Relaxed structures from a DFT study of a single Ir adatom at a B step (with a triangular microfacet), with Ag in every second site of its edge, of Ir(111)

They can include metastable forms and reference structures, such as a clean host or a free molecule. Learned potentials proposed many of the starting structures, and made any amorphous part.

A clean slab (Ag2Ir94), relaxed in r2SCAN+rVV10 with the first 48 atoms held:
96
Lattice="10.8442 0 0 0 12.7159 0 0 0 24.9" pbc="T T F"
Ir 0 4.624 2
Ir 2.711 4.624 2
Ir 5.422 4.624 2
Ir 8.133 4.624 2
Ir 1.356 6.936 2.409
Ir 4.067 6.936 2.409
Ir 6.778 6.936 2.409
Ir 9.489 6.936 2.409
Ir 0 9.248 2.817
Ir 2.711 9.248 2.817
Ir 5.422 9.248 2.817
Ir 8.133 9.248 2.817
Ir 1.356 11.56 3.226
Ir 4.067 11.56 3.226
Ir 6.778 11.56 3.226
Ir 9.489 11.56 3.226
Ir 0 1.156 3.635
Ir 2.711 1.156 3.635
Ir 5.422 1.156 3.635
Ir 8.133 1.156 3.635
Ir 1.356 3.468 4.043
Ir 4.067 3.468 4.043
Ir 6.778 3.468 4.043
Ir 9.489 3.468 4.043
Ir 0 5.78 4.452
Ir 2.711 5.78 4.452
Ir 5.422 5.78 4.452
Ir 8.133 5.78 4.452
Ir 1.356 8.092 4.861
Ir 4.067 8.092 4.861
Ir 6.778 8.092 4.861
Ir 9.489 8.092 4.861
Ir 0 10.404 5.27
Ir 2.711 10.404 5.27
Ir 5.422 10.404 5.27
Ir 8.133 10.404 5.27
Ir 1.356 0 5.678
Ir 4.067 0 5.678
Ir 6.778 0 5.678
Ir 9.489 0 5.678
Ir 0 2.312 6.087
Ir 2.711 2.312 6.087
Ir 5.422 2.312 6.087
Ir 8.133 2.312 6.087
Ir 1.356 4.624 6.496
Ir 4.067 4.624 6.496
Ir 6.778 4.624 6.496
Ir 9.489 4.624 6.496
Ir 2.713 6.926 6.873
Ir 5.421 6.926 6.873
Ir 8.135 6.926 6.873
Ir 10.843 6.926 6.873
Ir 1.356 9.231 7.302
Ir 4.067 9.233 7.297
Ir 6.778 9.231 7.302
Ir 9.489 9.233 7.297
Ir 2.714 11.556 7.686
Ir 5.42 11.556 7.686
Ir 8.136 11.556 7.686
Ir 10.842 11.556 7.686
Ir 1.356 1.129 8.107
Ir 4.067 1.145 8.118
Ir 6.778 1.129 8.107
Ir 9.489 1.145 8.118
Ir 2.715 3.438 8.491
Ir 5.419 3.438 8.491
Ir 8.137 3.438 8.491
Ir 10.841 3.438 8.491
Ir 1.356 5.782 8.917
Ir 4.067 5.779 8.916
Ir 6.778 5.782 8.917
Ir 9.489 5.779 8.916
Ir 0.01 8.13 9.368
Ir 2.701 8.13 9.368
Ir 5.432 8.13 9.368
Ir 8.123 8.13 9.368
Ir 1.356 10.448 9.713
Ir 4.067 10.406 9.698
Ir 6.778 10.448 9.713
Ir 9.489 10.406 9.698
Ir 0.001 12.715 10.11
Ir 2.71 12.715 10.11
Ir 5.423 12.715 10.11
Ir 8.132 12.715 10.11
Ir 1.356 2.31 10.503
Ir 4.067 2.324 10.513
Ir 6.778 2.31 10.503
Ir 9.489 2.324 10.513
Ir 0.022 4.562 10.895
Ir 2.689 4.562 10.895
Ir 5.444 4.562 10.895
Ir 8.111 4.562 10.895
Ir 1.356 6.808 11.246
Ir 6.778 6.808 11.246
Ag 4.067 6.949 11.56
Ag 9.489 6.949 11.56

A clean slab (Ag2Ir94), relaxed in PBEsol with the first 48 atoms held:
96
Lattice="10.834 0 0 0 12.704 0 0 0 24.8766" pbc="T T F"
Ir 0 4.62 1.998
Ir 2.708 4.62 1.998
Ir 5.417 4.62 1.998
Ir 8.125 4.62 1.998
Ir 1.354 6.929 2.406
Ir 4.063 6.929 2.406
Ir 6.771 6.929 2.406
Ir 9.48 6.929 2.406
Ir 0 9.239 2.815
Ir 2.708 9.239 2.815
Ir 5.417 9.239 2.815
Ir 8.125 9.239 2.815
Ir 1.354 11.549 3.223
Ir 4.063 11.549 3.223
Ir 6.771 11.549 3.223
Ir 9.48 11.549 3.223
Ir 0 1.155 3.631
Ir 2.708 1.155 3.631
Ir 5.417 1.155 3.631
Ir 8.125 1.155 3.631
Ir 1.354 3.465 4.04
Ir 4.063 3.465 4.04
Ir 6.771 3.465 4.04
Ir 9.48 3.465 4.04
Ir 0 5.775 4.448
Ir 2.708 5.775 4.448
Ir 5.417 5.775 4.448
Ir 8.125 5.775 4.448
Ir 1.354 8.084 4.856
Ir 4.063 8.084 4.856
Ir 6.771 8.084 4.856
Ir 9.48 8.084 4.856
Ir 0 10.394 5.265
Ir 2.708 10.394 5.265
Ir 5.417 10.394 5.265
Ir 8.125 10.394 5.265
Ir 1.354 0 5.673
Ir 4.063 0 5.673
Ir 6.771 0 5.673
Ir 9.48 0 5.673
Ir 0 2.31 6.081
Ir 2.708 2.31 6.081
Ir 5.417 2.31 6.081
Ir 8.125 2.31 6.081
Ir 1.354 4.62 6.49
Ir 4.063 4.62 6.49
Ir 6.771 4.62 6.49
Ir 9.48 4.62 6.49
Ir 2.71 6.922 6.868
Ir 5.416 6.922 6.868
Ir 8.127 6.922 6.868
Ir 10.833 6.922 6.868
Ir 1.354 9.224 7.296
Ir 4.063 9.226 7.291
Ir 6.771 9.224 7.296
Ir 9.48 9.226 7.291
Ir 2.711 11.546 7.68
Ir 5.415 11.546 7.68
Ir 8.128 11.546 7.68
Ir 10.832 11.546 7.68
Ir 1.354 1.131 8.098
Ir 4.063 1.145 8.108
Ir 6.771 1.131 8.098
Ir 9.48 1.145 8.108
Ir 2.712 3.437 8.484
Ir 5.414 3.437 8.484
Ir 8.129 3.437 8.484
Ir 10.831 3.437 8.484
Ir 1.354 5.774 8.904
Ir 4.063 5.771 8.904
Ir 6.771 5.774 8.904
Ir 9.48 5.771 8.904
Ir 0.011 8.122 9.361
Ir 2.698 8.122 9.361
Ir 5.428 8.122 9.361
Ir 8.115 8.122 9.361
Ir 1.354 10.438 9.701
Ir 4.063 10.4 9.687
Ir 6.771 10.438 9.701
Ir 9.48 10.4 9.687
Ir 0 -0.001 10.098
Ir 2.708 -0.001 10.098
Ir 5.417 -0.001 10.098
Ir 8.125 -0.001 10.098
Ir 1.354 2.305 10.492
Ir 4.063 2.319 10.501
Ir 6.771 2.305 10.492
Ir 9.48 2.319 10.501
Ir 0.023 4.555 10.884
Ir 2.686 4.555 10.884
Ir 5.44 4.555 10.884
Ir 8.103 4.555 10.884
Ir 1.354 6.795 11.233
Ir 6.771 6.795 11.233
Ag 4.063 6.923 11.52
Ag 9.48 6.923 11.52

A clean slab (Ag2Ir94), relaxed in RPBE with the first 48 atoms held:
96
Lattice="10.9924 0 0 0 12.8898 0 0 0 25.2404" pbc="T T F"
Ir 0 4.687 2.027
Ir 2.748 4.687 2.027
Ir 5.496 4.687 2.027
Ir 8.244 4.687 2.027
Ir 1.374 7.031 2.442
Ir 4.122 7.031 2.442
Ir 6.87 7.031 2.442
Ir 9.618 7.031 2.442
Ir 0 9.374 2.856
Ir 2.748 9.374 2.856
Ir 5.496 9.374 2.856
Ir 8.244 9.374 2.856
Ir 1.374 11.718 3.27
Ir 4.122 11.718 3.27
Ir 6.87 11.718 3.27
Ir 9.618 11.718 3.27
Ir 0 1.172 3.685
Ir 2.748 1.172 3.685
Ir 5.496 1.172 3.685
Ir 8.244 1.172 3.685
Ir 1.374 3.515 4.099
Ir 4.122 3.515 4.099
Ir 6.87 3.515 4.099
Ir 9.618 3.515 4.099
Ir 0 5.859 4.513
Ir 2.748 5.859 4.513
Ir 5.496 5.859 4.513
Ir 8.244 5.859 4.513
Ir 1.374 8.203 4.927
Ir 4.122 8.203 4.927
Ir 6.87 8.203 4.927
Ir 9.618 8.203 4.927
Ir 0 10.546 5.342
Ir 2.748 10.546 5.342
Ir 5.496 10.546 5.342
Ir 8.244 10.546 5.342
Ir 1.374 0 5.756
Ir 4.122 0 5.756
Ir 6.87 0 5.756
Ir 9.618 0 5.756
Ir 0 2.344 6.17
Ir 2.748 2.344 6.17
Ir 5.496 2.344 6.17
Ir 8.244 2.344 6.17
Ir 1.374 4.687 6.585
Ir 4.122 4.687 6.585
Ir 6.87 4.687 6.585
Ir 9.618 4.687 6.585
Ir 2.75 7.021 6.965
Ir 5.495 7.021 6.965
Ir 8.246 7.021 6.965
Ir 10.991 7.021 6.965
Ir 1.374 9.357 7.399
Ir 4.122 9.359 7.395
Ir 6.87 9.357 7.399
Ir 9.618 9.359 7.395
Ir 2.751 11.716 7.787
Ir 5.494 11.716 7.787
Ir 8.247 11.716 7.787
Ir 10.99 11.716 7.787
Ir 1.374 1.147 8.214
Ir 6.87 1.147 8.214
Ir 4.122 1.162 8.225
Ir 9.618 1.162 8.225
Ir 2.752 3.487 8.604
Ir 5.492 3.487 8.604
Ir 8.248 3.487 8.604
Ir 10.989 3.487 8.604
Ir 1.374 5.862 9.035
Ir 4.122 5.861 9.039
Ir 6.87 5.862 9.035
Ir 9.618 5.861 9.039
Ir 0.01 8.243 9.496
Ir 2.738 8.243 9.496
Ir 5.506 8.243 9.496
Ir 8.234 8.243 9.496
Ir 1.374 10.594 9.84
Ir 4.122 10.552 9.824
Ir 6.87 10.594 9.84
Ir 9.618 10.552 9.824
Ir 0.001 -0.001 10.244
Ir 2.747 -0.001 10.244
Ir 5.497 -0.001 10.244
Ir 8.243 -0.001 10.244
Ir 1.374 2.339 10.643
Ir 6.87 2.339 10.643
Ir 4.122 2.355 10.653
Ir 9.618 2.355 10.653
Ir 0.024 4.619 11.041
Ir 2.725 4.619 11.041
Ir 5.52 4.619 11.041
Ir 8.221 4.619 11.041
Ir 1.374 6.894 11.399
Ir 6.87 6.894 11.399
Ag 4.122 7.047 11.769
Ag 9.618 7.047 11.769
